Relaxed structures: F-43m GaSb(100) on I4/mmm Sr2TiO4(001)

4 cells of GaSb(100) on 5 of Sr2TiO4(001), with [01-1] along [2-10]; the film is strained by +0.4% and +0.4% in the plane and −0.3% along its normal. The learned potential PET-MAD placed the film on the substrate, for up to three pairs of terminations. DFT then relaxed up to 6 Å on each side of the interface, with the rest of the substrate held and the rest of the film rigid, and the same atoms of each slab alone.

The interface (32 Ga, 60 O, 32 Sb, 30 Sr and 15 Ti atoms), relaxed in r2SCAN+rVV10:
169
Lattice="3.8813 7.7626 0 -7.7626 3.8813 0 0 0 56" pbc="T T F"
O -3.888 3.88 7.408
O -0.007 3.88 7.408
O -3.888 7.762 7.408
O -0.007 7.762 7.408
O 3.874 7.762 7.408
Sr -1.936 1.946 7.574
Sr -5.817 5.828 7.574
Sr -1.936 5.828 7.574
Sr 1.946 5.828 7.574
Sr -1.936 9.709 7.574
Ti 0.002 0.004 9.348
Ti -3.879 3.885 9.348
Ti 0.002 3.885 9.348
Ti -3.879 7.767 9.348
Ti 0.002 7.767 9.348
O -3.884 1.941 9.36
O -0.003 1.942 9.36
O -5.825 3.882 9.362
O -1.944 3.882 9.362
O 1.937 3.883 9.362
O -3.884 5.823 9.36
O -0.003 5.823 9.36
O -1.944 7.764 9.362
O 1.937 7.764 9.362
O -3.884 9.704 9.36
Sr -1.939 1.944 11.206
Sr -5.82 5.825 11.206
Sr -1.939 5.825 11.206
Sr 1.942 5.825 11.206
Sr -1.939 9.706 11.206
O -3.886 3.882 11.361
O -0.005 3.882 11.361
O -3.886 7.764 11.361
O -0.005 7.763 11.361
O 3.876 7.763 11.361
O -1.941 1.941 13.674
O -5.822 5.822 13.674
O -1.941 5.822 13.674
O 1.941 5.822 13.674
O -1.941 9.703 13.674
Sr 0 0 13.833
Sr -3.881 3.881 13.833
Sr 0 3.881 13.833
Sr -3.881 7.763 13.833
Sr 0 7.763 13.833
O -3.881 1.941 15.664
Ti -1.941 1.941 15.664
O 0 1.941 15.664
O -5.822 3.881 15.664
O -1.941 3.881 15.664
O 1.941 3.881 15.664
Ti -5.822 5.822 15.664
O -3.881 5.822 15.664
Ti -1.941 5.822 15.664
O 0 5.822 15.664
Ti 1.941 5.822 15.664
O -1.941 7.763 15.664
O 1.941 7.763 15.664
O -3.881 9.703 15.664
Ti -1.941 9.703 15.664
Sr 0 0 17.494
Sr -3.881 3.881 17.494
Sr 0 3.881 17.494
Sr -3.881 7.763 17.494
Sr 0 7.763 17.494
O -1.941 1.941 17.653
O -5.822 5.822 17.653
O -1.941 5.822 17.653
O 1.941 5.822 17.653
O -1.941 9.703 17.653
O 0.032 0.091 19.921
O -3.906 7.669 19.921
O 0.003 7.762 19.927
O -3.814 3.891 20.009
O -0.063 3.869 20.008
Sr -1.944 1.854 20.129
Sr -5.819 5.822 20.137
Sr -1.934 5.909 20.129
Sr 1.954 5.871 20.124
Sr -1.95 9.656 20.124
O -3.878 9.703 21.807
Ti -3.871 3.878 21.872
Ti -0.005 3.886 21.87
O -1.933 7.764 21.899
O 1.94 7.761 21.898
O -3.872 1.971 22.011
O 0.01 1.97 22.04
Ti -7.751 3.878 21.974
O -5.781 3.873 21.985
O 1.907 3.888 21.983
O -3.884 5.791 22.039
O -0.002 5.79 22.009
Ti -3.889 7.768 21.972
Ti 0.002 7.764 22.035
O -1.937 3.881 22.143
Sr 2.007 5.864 23.825
O 3.815 7.635 23.801
O -3.809 7.885 23.8
Sr -2.006 9.664 23.827
Sr -1.903 1.909 23.872
Sr -5.817 5.824 23.91
Sr -1.971 5.855 23.873
O 0.005 7.76 23.865
O -3.966 3.903 24.279
O 0.098 3.858 24.28
Ga -4.279 3.521 26.109
Ga 0.415 4.239 26.11
Sb -6.816 4.065 26.887
Sb -4.808 7.576 26.887
Sb -2.533 1.826 27.104
Sb -1.327 5.938 27.104
Ga -3.871 9.702 28.397
Ga -5.81 5.821 28.63
Ga 0.011 7.762 28.582
Ga -1.928 3.881 28.705
Sb 1.986 6.768 30.061
Sb -1.964 8.756 30.06
Sb 0.034 2.91 30.164
Sb -3.891 4.851 30.164
Ga -0.959 0.97 31.64
Ga -4.84 2.91 31.64
Ga 0.982 4.851 31.64
Ga -2.899 6.792 31.64
Sb -2.899 1.94 33.163
Sb -6.781 3.88 33.163
Sb -0.959 5.821 33.163
Sb -4.84 7.762 33.163
Ga -1.929 3.881 34.685
Ga -5.81 5.821 34.685
Ga 0.012 7.762 34.685
Ga -3.87 9.703 34.685
Sb 0.012 2.91 36.208
Sb -3.87 4.851 36.208
Sb 1.952 6.792 36.208
Sb -1.929 8.732 36.208
Ga -0.959 0.97 37.731
Ga -4.84 2.91 37.731
Ga 0.982 4.851 37.731
Ga -2.899 6.792 37.731
Sb -2.899 1.94 39.253
Sb -6.781 3.88 39.253
Sb -0.959 5.821 39.253
Sb -4.84 7.762 39.253
Ga -1.929 3.881 40.776
Ga -5.81 5.821 40.776
Ga 0.012 7.762 40.776
Ga -3.87 9.703 40.776
Sb 0.012 2.91 42.299
Sb -3.87 4.851 42.299
Sb 1.952 6.792 42.299
Sb -1.929 8.732 42.299
Ga -0.959 0.97 43.821
Ga -4.84 2.91 43.821
Ga 0.982 4.851 43.821
Ga -2.899 6.792 43.821
Sb -2.89 1.938 45.333
Sb -6.788 3.888 45.333
Sb -0.966 5.828 45.333
Sb -4.831 7.76 45.333
Ga -1.926 3.881 46.902
Ga -5.808 5.822 46.901
Ga 0.014 7.763 46.901
Ga -3.867 9.703 46.902
Sb 0.163 3.207 48.505
Sb -4.01 4.567 48.502
Sb 1.812 6.507 48.502
Sb -1.777 9.029 48.505
Ga -0.948 0.975 48.6
Ga -2.889 6.796 48.6

The strained slab of F-43m GaSb(100) alone (32 Ga and 32 Sb atoms), relaxed in r2SCAN+rVV10:
64
Lattice="3.8813 7.7626 0 -7.7626 3.8813 0 0 0 35.84" pbc="T T F"
Ga -4.833 2.907 7.018
Ga 0.989 4.848 7.02
Sb -2.568 1.775 7.11
Sb -7.097 4.039 7.11
Sb -1.276 5.98 7.112
Sb -4.509 7.597 7.112
Ga -1.922 3.877 8.747
Ga -5.803 5.817 8.747
Ga 0.019 7.759 8.747
Ga -3.862 9.7 8.747
Sb 0.022 2.914 10.304
Sb -3.866 4.841 10.303
Sb 1.956 6.781 10.304
Sb -1.918 8.736 10.303
Ga -0.951 0.966 11.829
Ga -4.832 2.907 11.829
Ga 0.989 4.848 11.829
Ga -2.892 6.788 11.829
Sb -2.892 1.937 13.352
Sb -6.773 3.877 13.352
Sb -0.951 5.818 13.352
Sb -4.832 7.758 13.352
Ga -1.921 3.877 14.874
Ga -5.803 5.818 14.874
Ga 0.019 7.758 14.874
Ga -3.862 9.699 14.874
Sb 0.019 2.907 16.397
Sb -3.862 4.848 16.397
Sb 1.96 6.788 16.397
Sb -1.922 8.729 16.397
Ga -0.951 0.966 17.92
Ga -4.832 2.907 17.92
Ga 0.989 4.848 17.92
Ga -2.892 6.788 17.92
Sb -2.892 1.937 19.442
Sb -6.773 3.877 19.442
Sb -0.951 5.818 19.442
Sb -4.832 7.758 19.442
Ga -1.921 3.877 20.965
Ga -5.803 5.818 20.965
Ga 0.019 7.758 20.965
Ga -3.862 9.699 20.965
Sb 0.019 2.907 22.488
Sb -3.862 4.848 22.488
Sb 1.96 6.788 22.488
Sb -1.922 8.729 22.488
Ga -0.951 0.966 24.01
Ga -4.832 2.907 24.01
Ga 0.989 4.848 24.01
Ga -2.892 6.788 24.01
Sb -2.883 1.934 25.522
Sb -6.78 3.884 25.522
Sb -0.958 5.825 25.522
Sb -4.823 7.756 25.522
Ga -1.918 3.878 27.091
Ga -5.801 5.819 27.09
Ga 0.021 7.759 27.09
Ga -3.859 9.7 27.091
Sb 0.171 3.204 28.694
Sb -4.003 4.563 28.691
Sb 1.819 6.504 28.691
Sb -1.77 9.026 28.694
Ga -0.941 0.971 28.789
Ga -2.881 6.793 28.789

The interface (32 Ga, 60 O, 32 Sb, 30 Sr and 15 Ti atoms), relaxed in r2SCAN+rVV10:
169
Lattice="3.8813 7.7626 0 -7.7626 3.8813 0 0 0 57.6" pbc="T T F"
O -3.888 3.88 6.638
O -0.007 3.88 6.638
O -3.888 7.762 6.638
O -0.007 7.762 6.638
O 3.874 7.762 6.638
Sr -1.936 1.946 6.805
Sr -5.817 5.828 6.805
Sr -1.936 5.828 6.805
Sr 1.946 5.828 6.805
Sr -1.936 9.709 6.805
Ti 0.002 0.004 8.578
O -3.884 1.941 8.59
O -0.003 1.942 8.59
O -5.825 3.882 8.592
Ti -3.879 3.885 8.578
O -1.944 3.882 8.592
Ti 0.002 3.885 8.578
O 1.937 3.883 8.592
O -3.884 5.823 8.59
O -0.003 5.823 8.59
Ti -3.879 7.767 8.578
O -1.944 7.764 8.592
Ti 0.002 7.767 8.578
O 1.937 7.764 8.592
O -3.884 9.704 8.59
Sr -1.939 1.944 10.437
Sr -5.82 5.825 10.437
Sr -1.939 5.825 10.437
Sr 1.942 5.825 10.437
Sr -1.939 9.706 10.437
O -3.886 3.882 10.591
O -0.005 3.882 10.591
O -3.886 7.764 10.591
O -0.005 7.763 10.591
O 3.876 7.763 10.591
O -1.941 1.941 12.904
O -5.822 5.822 12.904
O -1.941 5.822 12.904
O 1.941 5.822 12.904
O -1.941 9.703 12.904
Sr 0 0 13.063
Sr -3.881 3.881 13.063
Sr 0 3.881 13.063
Sr -3.881 7.763 13.063
Sr 0 7.763 13.063
O -3.881 1.941 14.894
Ti -1.941 1.941 14.894
O 0 1.941 14.894
O -5.822 3.881 14.894
O -1.941 3.881 14.894
O 1.941 3.881 14.894
Ti -5.822 5.822 14.894
O -3.881 5.822 14.894
Ti -1.941 5.822 14.894
O 0 5.822 14.894
Ti 1.941 5.822 14.894
O -1.941 7.763 14.894
O 1.941 7.763 14.894
O -3.881 9.703 14.894
Ti -1.941 9.703 14.894
Sr 0 0 16.725
Sr -3.881 3.881 16.725
Sr 0 3.881 16.725
Sr -3.881 7.763 16.725
Sr 0 7.763 16.725
O -1.941 1.941 16.884
O -5.822 5.822 16.884
O -1.941 5.822 16.884
O 1.941 5.822 16.884
O -1.941 9.703 16.884
O -3.881 3.837 19.182
O -0.008 3.897 19.18
O -3.849 7.746 19.174
O 0.006 7.764 19.181
O 3.845 7.762 19.182
Sr -1.883 1.972 19.35
Sr -1.983 5.76 19.345
Sr 1.986 5.77 19.344
Sr -1.985 9.748 19.345
Sr -5.828 5.811 19.357
Ti 0.001 7.75 21.019
O -3.882 9.683 21.149
O 0 1.933 21.221
O -5.828 3.869 21.181
Ti -3.882 3.856 21.214
O -1.941 3.86 21.178
Ti 0.01 3.876 21.231
O -3.87 5.801 21.166
O 0.003 5.853 21.213
O -5.814 7.747 21.164
Ti -3.865 7.747 21.201
O -1.911 7.748 21.22
O 1.902 7.76 21.241
O -0.01 9.663 21.231
Ti -3.884 11.635 21.24
Sr -5.762 5.8 23.028
Sr -1.979 5.776 23.034
Sr 1.997 5.759 23.018
Sr -1.939 1.957 23.052
O -3.873 3.884 23.117
O -0.007 3.949 23.099
O -3.891 7.757 23.108
Sr -1.951 9.695 23.051
O -3.896 11.54 23.106
O -0.065 7.834 23.402
Sb 0.052 7.38 25.397
Sb 0.188 2.179 25.841
Ga -0.345 8.918 27.523
Ga 0.132 0.322 27.572
Ga 1.58 3.356 27.608
Ga -1.523 6.671 27.566
Sb -3.903 6.67 28.797
Sb -0.116 4.839 28.923
Sb -1.982 10.509 28.858
Sb 1.85 8.607 28.97
Ga -1.009 2.814 30.422
Ga -4.865 4.72 30.389
Ga -2.999 8.596 30.42
Ga 0.943 6.664 30.488
Sb -2.95 3.765 31.962
Sb -6.831 5.706 31.962
Sb -1.009 7.646 31.962
Sb -4.891 9.587 31.962
Ga -1.98 5.706 33.484
Ga -5.861 7.646 33.484
Ga -0.039 9.587 33.484
Ga -3.92 11.528 33.484
Sb -0.039 4.736 35.007
Sb -3.92 6.676 35.007
Sb 1.902 8.617 35.007
Sb -1.98 10.557 35.007
Ga -1.009 2.795 36.529
Ga -4.891 4.736 36.529
Ga 0.931 6.676 36.529
Ga -2.95 8.617 36.529
Sb -2.95 3.765 38.052
Sb -6.831 5.706 38.052
Sb -1.009 7.646 38.052
Sb -4.891 9.587 38.052
Ga -1.98 5.706 39.575
Ga -5.861 7.646 39.575
Ga -0.039 9.587 39.575
Ga -3.92 11.528 39.575
Sb -0.039 4.736 41.097
Sb -3.92 6.676 41.097
Sb 1.902 8.617 41.097
Sb -1.98 10.557 41.097
Ga -1.009 2.795 42.62
Ga -4.891 4.736 42.62
Ga 0.931 6.676 42.62
Ga -2.95 8.617 42.62
Sb -2.95 3.765 44.143
Sb -6.831 5.706 44.143
Sb -1.009 7.646 44.143
Sb -4.891 9.587 44.143
Ga -1.968 5.724 45.666
Ga -5.87 7.625 45.676
Ga -0.048 9.565 45.676
Ga -3.909 11.546 45.666
Sb -0.036 4.751 47.214
Sb -3.908 6.685 47.212
Sb 1.914 8.626 47.212
Sb -1.977 10.573 47.214
Ga -1.518 3.069 48.623
Ga -4.366 4.492 48.627
Ga 1.456 6.432 48.627
Ga -3.459 8.891 48.623
Sb -2.988 3.685 50.609
Sb -4.929 9.507 50.609

The strained slab of F-43m GaSb(100) alone (32 Ga and 32 Sb atoms), relaxed in r2SCAN+rVV10:
64
Lattice="3.8813 7.7626 0 -7.7626 3.8813 0 0 0 38.4" pbc="T T F"
Sb -0.69 7.056 6.677
Sb 0.089 1.812 6.821
Ga -7.711 3.892 8.603
Ga -1.831 5.845 8.588
Ga -6.255 6.804 8.604
Ga -0.409 8.694 8.589
Sb -4.054 6.294 10.007
Sb -2.1 10.204 10.008
Sb -0.171 4.378 10.053
Sb 1.762 8.245 10.053
Ga -1.157 2.436 11.574
Ga -5.012 4.365 11.583
Ga 0.79 6.314 11.587
Ga -3.113 8.267 11.56
Sb -3.092 3.405 13.109
Sb -6.973 5.346 13.109
Sb -1.151 7.286 13.109
Sb -5.033 9.227 13.109
Ga -2.122 5.346 14.632
Ga -6.003 7.286 14.632
Ga -0.181 9.227 14.632
Ga -4.062 11.168 14.632
Sb -0.181 4.375 16.154
Sb -4.062 6.316 16.154
Sb 1.76 8.257 16.154
Sb -2.122 10.197 16.154
Ga -1.151 2.435 17.677
Ga -5.033 4.375 17.677
Ga 0.789 6.316 17.677
Ga -3.092 8.257 17.677
Sb -3.092 3.405 19.2
Sb -6.973 5.346 19.2
Sb -1.151 7.286 19.2
Sb -5.033 9.227 19.2
Ga -2.122 5.346 20.722
Ga -6.003 7.286 20.722
Ga -0.181 9.227 20.722
Ga -4.062 11.168 20.722
Sb -0.181 4.375 22.245
Sb -4.062 6.316 22.245
Sb 1.76 8.257 22.245
Sb -2.122 10.197 22.245
Ga -1.151 2.435 23.767
Ga -5.033 4.375 23.767
Ga 0.789 6.316 23.767
Ga -3.092 8.257 23.767
Sb -3.092 3.405 25.29
Sb -6.973 5.346 25.29
Sb -1.151 7.286 25.29
Sb -5.033 9.227 25.29
Ga -2.111 5.364 26.814
Ga -6.012 7.265 26.823
Ga -0.19 9.205 26.823
Ga -4.051 11.186 26.814
Sb -0.178 4.391 28.361
Sb -4.05 6.325 28.359
Sb 1.772 8.266 28.359
Sb -2.119 10.213 28.361
Ga -1.66 2.709 29.77
Ga -4.508 4.131 29.774
Ga 1.314 6.072 29.774
Ga -3.601 8.531 29.77
Sb -3.13 3.325 31.757
Sb -5.071 9.147 31.757
